Relaxed crystal structures

Ag2TeO2 (P-3m1), relaxed in r2SCAN+rVV10:
{"group": "P-3m1", "cell": {"a": 9.072, "c": 4.15}, "sites": [["Ag", "6g", 0.3041, 0, 0], ["Te", "1a", 0, 0, 0], ["Te", "2d", "1/3", "2/3", 0.4478], ["O", "6i", 0.4365, 0.5635, 0.2244]]}

Ag2TeO2 (R-3m), relaxed in r2SCAN+rVV10:
{"group": "R-3m", "cell": {"a": 6.942, "c": 20.647}, "sites": [["Ag", "18h", 0.1371, 0.8629, 0.1062], ["Te", "3a", 0, 0, 0], ["Te", "6c", 0, 0, 0.2647], ["O", "18h", 0.1364, 0.8636, 0.2202]]}

Ag2TeO2 (P-1), relaxed in r2SCAN+rVV10:
{"group": "P-1", "cell": {"a": 11.95, "b": 4.937, "c": 5.663, "alpha": 90, "beta": 98.09, "gamma": 84.63}, "sites": [["Te", "2i", 0.1226, -0.0199, 0.4071], ["Te", "2i", 0.1227, 0.464, 0.9073], ["O", "2i", 0.0287, 0.6473, 0.1723], ["O", "2i", 0.0287, 0.8396, 0.6721], ["O", "2i", 0.1686, 0.1482, 0.116], ["O", "2i", 0.1686, 0.2744, 0.616], ["Ag", "2i", 0.3994, 0.1872, 0.2197], ["Ag", "2i", 0.397, 0.188, 0.719], ["Ag", "2i", 0.399, 0.6877, 0.4708], ["Ag", "2i", 0.399, 0.6862, 0.9712]]}

Ag2TeO2 (P21), relaxed in r2SCAN+rVV10:
{"group": "P2_1", "cell": {"a": 4.872, "b": 4.591, "c": 14.701, "beta": 81.55}, "sites": [["Te", "2a", 0.2334, 0.4, 0.0576], ["Te", "2a", 0.6948, -0.027, 0.1905], ["O", "2a", 0.3652, 0.141, 0.1565], ["O", "2a", 0.4045, 0.144, -0.0371], ["O", "2a", 0.8172, 0.3076, 0.2426], ["O", "2a", -0.0955, 0.0824, 0.0623], ["Ag", "2a", 0.1349, 0.0941, 0.3439], ["Ag", "2a", 0.494, 0.5916, 0.3478], ["Ag", "2a", 0.585, 0.0868, 0.4491], ["Ag", "2a", 0.9574, 0.5962, 0.4495]]}

TeO2 (P21/m), no spin, relaxed in r2SCAN+rVV10:
{"group": "P2_1/m", "cell": {"a": 4.773, "b": 4.003, "c": 5.359, "beta": 114.97}, "sites": [["Te", "2e", 0.1221, 0.25, 0.2835], ["O", "2e", 0.7606, 0.25, 0.3246], ["O", "2e", 0.9441, 0.25, 0.8702]]}

Ag2TeO2 (P21), relaxed in r2SCAN+rVV10:
{"group": "P2_1", "cell": {"a": 5.06, "b": 5.71, "c": 44.014, "beta": 91.26}, "sites": [["Te", "2a", 0.0332, 0.1251, 0.1032], ["Te", "2a", 0.5065, 0.6251, 0.1032], ["Te", "2a", -0.0061, 0.8819, 0.0375], ["Te", "2a", 0.5207, 0.3819, 0.0375], ["Te", "2a", 0.0574, 0.3789, 0.2436], ["Te", "2a", 0.5353, 0.8789, 0.2436], ["Te", "2a", 0.0214, 0.6259, 0.1781], ["Te", "2a", 0.5468, 0.126, 0.1781], ["O", "2a", 0.6704, 0.3434, 0.0775], ["O", "2a", 0.8595, 0.8434, 0.0775], ["O", "2a", 0.3568, 0.6636, 0.0632], ["O", "2a", 0.1676, 0.1636, 0.0632], ["O", "2a", 0.2293, 0.42, 0.1167], ["O", "2a", 0.3155, 0.92, 0.1167], ["O", "2a", 0.7978, 0.587, 0.0239], ["O", "2a", 0.7116, 0.087, 0.0239], ["O", "2a", 0.6956, 0.1644, 0.2183], ["O", "2a", 0.8879, 0.6641, 0.2183], ["O", "2a", 0.3853, 0.8423, 0.2034], ["O", "2a", 0.1924, 0.3422, 0.2034], ["O", "2a", 0.2483, 0.0791, 0.2565], ["O", "2a", 0.3491, 0.5793, 0.2565], ["O", "2a", 0.8276, 0.9232, 0.1649], ["O", "2a", 0.7356, 0.4232, 0.1648], ["Ag", "2a", 0.3162, 0.1122, 0.314], ["Ag", "2a", 0.3155, 0.6119, 0.314], ["Ag", "2a", 0.8172, 0.3631, 0.314], ["Ag", "2a", 0.8132, 0.863, 0.314], ["Ag", "2a", 0.6525, 0.1127, 0.3668], ["Ag", "2a", 0.6533, 0.6123, 0.367], ["Ag", "2a", 0.1548, 0.3621, 0.3669], ["Ag", "2a", 0.1544, 0.8618, 0.3668], ["Ag", "2a", 0.9912, 0.112, 0.4198], ["Ag", "2a", 0.9919, 0.6121, 0.42], ["Ag", "2a", 0.4924, 0.3622, 0.4201], ["Ag", "2a", 0.4924, 0.8626, 0.4201], ["Ag", "2a", 0.3299, 0.1123, 0.4733], ["Ag", "2a", 0.3309, 0.6123, 0.4733], ["Ag", "2a", 0.8303, 0.362, 0.4734], ["Ag", "2a", 0.8303, 0.8622, 0.4734]]}

Ag2TeO2 (Pc), relaxed in r2SCAN+rVV10:
{"group": "Pc", "cell": {"a": 41.508, "b": 5.608, "c": 5.614, "beta": 91.32}, "sites": [["Te", "2a", 0.0346, 0.7774, 0.13], ["Te", "2a", 0.9667, 0.7202, 0.8684], ["Te", "2a", 0.1772, 0.7774, 0.4082], ["Te", "2a", 0.109, 0.7227, 0.6434], ["Te", "2a", 0.3199, 0.7773, 0.1795], ["Te", "2a", 0.2517, 0.7227, 0.921], ["Te", "2a", 0.4624, 0.7756, 0.4559], ["Te", "2a", 0.3943, 0.7229, 0.6913], ["O", "2a", 0.0103, 0.3781, 0.3284], ["O", "2a", 0.9911, 0.1214, 0.6691], ["O", "2a", 0.0486, 0.9688, 0.4296], ["O", "2a", 0.9543, 0.5501, 0.556], ["O", "2a", 0.1522, 0.383, 0.1967], ["O", "2a", 0.1341, 0.1166, 0.8546], ["O", "2a", 0.1915, 0.9726, 0.1171], ["O", "2a", 0.0949, 0.5276, 0.9345], ["O", "2a", 0.2949, 0.383, 0.3824], ["O", "2a", 0.2768, 0.1165, 0.7183], ["O", "2a", 0.3342, 0.9727, 0.4755], ["O", "2a", 0.2376, 0.5276, 0.6251], ["O", "2a", 0.4376, 0.383, 0.2448], ["O", "2a", 0.4191, 0.1192, 0.902], ["O", "2a", 0.4757, 0.9641, 0.1576], ["O", "2a", 0.3803, 0.529, -0.0157], ["Ag", "2a", 0.5365, -0.0062, 0.173], ["Ag", "2a", 0.5369, 0.4935, 0.1651], ["Ag", "2a", 0.587, 0.2489, 0.4273], ["Ag", "2a", 0.587, 0.7514, 0.4272], ["Ag", "2a", 0.6383, 0, 0.186], ["Ag", "2a", 0.6379, 0.5, 0.1858], ["Ag", "2a", 0.6892, 0.2505, 0.4446], ["Ag", "2a", 0.6892, 0.7495, 0.4445], ["Ag", "2a", 0.7401, 0, 0.2032], ["Ag", "2a", 0.7402, 0.4999, 0.2032], ["Ag", "2a", 0.7913, 0.25, 0.4618], ["Ag", "2a", 0.7913, 0.75, 0.4618], ["Ag", "2a", 0.8423, 0, 0.2204], ["Ag", "2a", 0.8426, 0.5, 0.2204], ["Ag", "2a", 0.8921, 0.2328, 0.4788], ["Ag", "2a", 0.8938, 0.7359, 0.4784]]}

Ag2TeO2 (P321), relaxed in r2SCAN+rVV10:
{"group": "P321", "cell": {"a": 8.753, "c": 4.486}, "sites": [["Ag", "3e", 0.1953, 0, 0], ["Ag", "3f", 0.6565, 0, 0.5], ["Te", "1b", 0, 0, 0.5], ["Te", "2d", "2/3", "1/3", 0.0088], ["O", "6g", 0.452, 0.2213, 0.2149]]}

Ag2TeO2 (P21/m), relaxed in r2SCAN+rVV10:
{"group": "P2_1/m", "cell": {"a": 7.929, "b": 6.959, "c": 10.354, "beta": 100}, "sites": [["Ag", "2e", 0.1589, 0.25, 0.0091], ["Ag", "2e", 0.3104, 0.25, 0.5228], ["Ag", "4f", 0.0016, 0.551, 0.2234], ["Ag", "4f", 0.4437, 0.5411, 0.3003], ["Te", "2e", 0.3021, 0.25, 0.7872], ["Te", "2e", 0.7205, 0.25, 0.006], ["Te", "2e", 0.7836, 0.25, 0.4666], ["O", "2e", 0.5473, 0.25, 0.4013], ["O", "2e", 0.9321, 0.25, 0.1224], ["O", "4f", 0.2124, 0.5433, 0.4153], ["O", "4f", 0.2346, 0.5493, 0.1049]]}

Ag2TeO2 (P21), relaxed in r2SCAN+rVV10:
{"group": "P2_1", "cell": {"a": 4.929, "b": 4.694, "c": 54.837, "beta": 87.69}, "sites": [["Te", "2a", 0.2153, 0.515, 0.0172], ["Te", "2a", 0.6992, 0.9659, 0.0523], ["Te", "2a", 0.2388, 0.4642, 0.0866], ["Te", "2a", 0.7259, 0.0135, 0.122], ["Te", "2a", 0.1626, 0.5081, 0.1562], ["Te", "2a", 0.6528, 0.9615, 0.1911], ["Te", "2a", 0.1814, 0.4675, 0.2242], ["Te", "2a", 0.6917, 0.0811, 0.2603], ["O", "2a", -0.0117, 0.6431, 0.0435], ["O", "2a", 0.1268, 0.7674, -0.0082], ["O", "2a", 0.587, 0.7129, 0.0775], ["O", "2a", 0.4964, 0.8394, 0.0259], ["O", "2a", 0.4453, 0.3377, 0.1127], ["O", "2a", 0.348, 0.2137, 0.0611], ["O", "2a", 0.8089, 0.2717, 0.147], ["O", "2a", 0.9541, 0.1367, 0.0956], ["O", "2a", 0.9415, 0.6276, 0.1837], ["O", "2a", 0.0679, 0.7722, 0.132], ["O", "2a", 0.5308, 0.7258, 0.2172], ["O", "2a", 0.4452, 0.8213, 0.1653], ["O", "2a", 0.3768, 0.3029, 0.2505], ["O", "2a", 0.3119, 0.2328, 0.1984], ["O", "2a", 0.8391, 0.3936, 0.2757], ["O", "2a", 0.8981, 0.143, 0.2296], ["Ag", "2a", 0.1715, 0.144, 0.301], ["Ag", "2a", 0.504, 0.6496, 0.3016], ["Ag", "2a", 0.6513, 0.1451, 0.3275], ["Ag", "2a", 1.0011, 0.6506, 0.3273], ["Ag", "2a", 0.139, 0.1523, 0.3539], ["Ag", "2a", 0.49, 0.6443, 0.3541], ["Ag", "2a", 0.6302, 0.1463, 0.3807], ["Ag", "2a", 0.9764, 0.6504, 0.3807], ["Ag", "2a", 0.1202, 0.1481, 0.4071], ["Ag", "2a", 0.463, 0.6491, 0.4072], ["Ag", "2a", 0.6094, 0.1496, 0.4337], ["Ag", "2a", 0.9503, 0.6479, 0.4338], ["Ag", "2a", 0.0978, 0.1479, 0.4602], ["Ag", "2a", 0.4382, 0.6492, 0.4603], ["Ag", "2a", 0.5863, 0.1488, 0.4867], ["Ag", "2a", 0.9259, 0.648, 0.4868]]}

Ag2TeO2 (P21/c), relaxed in r2SCAN+rVV10:
{"group": "P2_1/c", "cell": {"a": 45.808, "b": 4.796, "c": 5.792, "beta": 93.35}, "sites": [["Ag", "4e", 0.0184, 0.2501, 0.2585], ["Ag", "4e", 0.0356, 0.7501, 0.0166], ["Ag", "4e", 0.0723, 0.25, 0.0337], ["Ag", "4e", 0.0895, 0.7499, 0.2918], ["Ag", "4e", 0.1262, 0.2503, 0.3089], ["Ag", "4e", 0.143, 0.7508, 0.5668], ["Ag", "4e", 0.1812, 0.2481, 0.0852], ["Ag", "4e", 0.1951, 0.75, 0.3418], ["Te", "4e", 0.2616, -0.0018, 0.1439], ["Te", "4e", 0.3253, 0.0044, 0.4192], ["Te", "4e", 0.3989, 0.506, 0.4462], ["Te", "4e", 0.4628, 0.0054, 0.737], ["O", "4e", 0.2489, 0.6999, 0.3455], ["O", "4e", 0.2872, 0.175, 0.429], ["O", "4e", 0.2996, 0.6737, 0.6362], ["O", "4e", 0.3384, 0.2058, 0.7152], ["O", "4e", 0.3849, 0.7203, 0.7195], ["O", "4e", 0.4256, 0.1865, 0.6979], ["O", "4e", 0.4362, 0.6872, 0.4853], ["O", "4e", 0.477, 0.2268, 0.4675]]}
